Relaxed surfaces of Li5SbO5 (C2/m)

Miller indices refer to the conventional cell with roughly a = 9.8 Å, b = 4.0 Å, c = 5.8 Å, beta = 109.0°. A slab's termination, or an adsorbate's site, needn't be the most stable one. Unless it was free, the lattice is the bulk crystal's, which may come from another functional.

A (010) slab (30 Li, 30 O and 6 Sb atoms), relaxed in r2SCAN:
66
Lattice="5.7942 0 0 -2.6638 9.1556 0 0 0 24.2963" pbc="T T F"
Li 0 0 6.806
O 1.625 1.458 7.021
O 1.505 7.697 7.021
O 4.365 1.287 7.131
Li 3.197 2.885 7.111
O -1.332 4.578 7.095
Li -0.066 6.271 7.111
O -1.235 7.868 7.131
Li -0.015 2.605 7.202
Li 3.145 6.551 7.202
Sb 2.897 0 7.251
Sb -1.332 4.578 9.049
O 0.025 3.114 9.134
O 3.005 3.239 9.137
Li 1.565 4.578 9.124
O 0.125 5.916 9.137
O 3.105 6.042 9.134
O 2.897 0 9.185
Li 4.324 1.735 9.184
Li 1.581 1.975 9.172
Li 1.549 7.18 9.172
Li -1.194 7.421 9.184
Li -0.005 2.634 11.141
Li 3.069 2.858 11.128
O -1.332 4.578 11.099
Li 0.061 6.298 11.128
Li 3.135 6.522 11.141
Li 0 0 11.156
Sb 2.897 0 11.209
O 4.356 1.32 11.165
O 1.552 1.435 11.16
O 1.578 7.72 11.16
O -1.225 7.835 11.165
O 0.013 3.143 13.136
O 3.004 3.257 13.132
Sb -1.332 4.578 13.088
Li 1.565 4.578 13.141
O 0.127 5.898 13.132
O 3.117 6.013 13.136
O 2.897 0 13.197
Li 4.29 1.72 13.168
Li 1.57 1.944 13.155
Li 1.561 7.212 13.155
Li -1.16 7.436 13.168
Li -0.016 2.603 15.124
Li 3.035 2.843 15.113
O -1.332 4.578 15.111
Li 0.095 6.313 15.113
Li 3.147 6.553 15.124
Li 0 0 15.172
Sb 2.897 0 15.248
O 4.354 1.338 15.159
O 1.54 1.464 15.163
O 1.59 7.692 15.163
O -1.224 7.817 15.159
Sb -1.332 4.578 17.045
Li 1.58 1.973 17.094
Li 1.55 7.182 17.094
O 2.897 0 17.201
Li 4.163 1.693 17.185
O 2.994 3.29 17.165
O 0.136 5.865 17.165
Li -1.032 7.463 17.185
O -0.06 3.119 17.276
O 3.19 6.036 17.276
Li 1.565 4.578 17.491

A (001) slab (20 Li, 20 O and 4 Sb atoms), relaxed in r2SCAN:
44
Lattice="5.2363 0 0 -2.1708 7.4035 0 0 0 25.2452" pbc="T T F"
Li 5.022 0.108 7.337
O 3.516 0.718 8.112
Li 3.882 2.805 8.184
O -0.28 4.45 8.193
Li 0.221 6.338 8.236
O -1.435 7.142 8.856
Li 1.868 1.44 9.037
O 2.293 3.355 9.007
Li 3.336 5.07 9.08
Sb 0.68 4.048 9.841
O 1.451 5.922 9.791
Sb 4.37 0.363 9.896
O -0.154 2.215 9.89
Li 3.204 3.024 10.691
Li -0.517 6.705 10.664
O 2.765 0.98 10.836
O -0.889 4.744 10.859
O 1.52 3.721 11.622
O -2.162 7.385 11.6
Li 1.215 1.677 11.762
Li 2.775 5.345 11.778
Li -0.129 4.427 12.593
Li 3.435 0.709 12.652
Li 2.09 3.459 13.483
Li -1.64 7.194 13.467
O 1.785 1.415 13.624
O 3.297 5.154 13.645
O 4.194 0.392 14.387
O 0.54 4.156 14.41
Li 0.101 2.112 14.554
Li 1.651 5.835 14.581
Sb -1.065 4.773 15.349
Sb 2.625 1.088 15.404
O 3.459 2.921 15.355
O -0.316 6.618 15.454
Li 5.206 0.066 16.165
O 1.012 1.781 16.238
Li 1.437 3.696 16.208
O 2.569 5.397 16.389
Li 0.913 6.202 17.009
O 3.585 0.686 17.052
Li -0.577 2.331 17.061
O -0.211 4.418 17.133
Li 3.519 5.028 17.908

A (110) slab (30 Li, 30 O and 6 Sb atoms), relaxed in r2SCAN:
66
Lattice="6.5463 0 0 0.94 8.8457 0 0 0 25.2914" pbc="T T F"
O 6.545 5.896 7.216
Li 6.63 4.124 7.837
Li 1.825 5.955 7.913
Li 3.823 8.256 7.901
Li 4.944 1.453 8.037
O 6.608 2.139 8.372
O 3.753 6.463 8.376
O 5.648 8.528 8.394
O 1.911 4.139 8.603
Li 3.786 4.525 8.772
Sb 5.701 6.581 8.781
Li 1.01 8.68 8.837
Sb 1.841 2.286 9.107
O 1.904 0.334 9.258
O 3.783 2.314 9.273
O 5.59 4.74 9.552
O 0.978 6.856 9.594
Li 3.812 0.318 10.035
Li 5.483 2.946 10.002
Li 2.834 7.227 9.997
Li 0.941 4.959 10.144
O 5.054 7.167 10.768
O 1.41 2.568 10.959
Li 5.31 5.098 11.449
Li 1.574 0.639 11.539
Li 7.191 7.029 11.521
Li 3.451 2.596 11.712
O 3.483 0.728 12.044
O 5.326 3.045 12.029
O 2.524 7.517 11.999
O 0.678 5.123 12.117
Li 5.32 1.038 12.646
Li 2.517 5.46 12.646
Sb 4.417 7.668 12.562
Sb 0.618 3.253 12.729
O 0.611 1.347 13.247
O 4.356 5.798 13.175
O 2.511 3.404 13.293
O 6.254 7.876 13.263
Li 1.583 8.325 13.579
Li 2.521 1.437 13.753
Li 4.39 3.892 13.77
Li 6.271 5.823 13.842
O 3.624 8.353 14.332
O 6.526 3.754 14.523
Li 4.093 5.962 15.148
Li 0.283 1.757 15.256
Li 2.2 3.694 15.294
Li 6.098 7.975 15.289
O 4.057 4.065 15.697
O 5.99 6.181 15.739
O 2.19 1.741 16.033
O 1.252 8.607 16.018
Sb 3.193 8.635 16.185
Li 4.025 2.241 16.454
Sb 5.879 4.34 16.511
Li 1.248 6.395 16.52
O 3.123 6.782 16.689
O 5.932 2.393 16.898
O 1.281 4.458 16.915
O 4.973 8.782 16.919
Li 5.696 0.623 17.255
Li 1.211 2.665 17.39
Li 3.209 4.966 17.378
Li 4.951 6.797 17.455
O 5.036 5.025 18.075
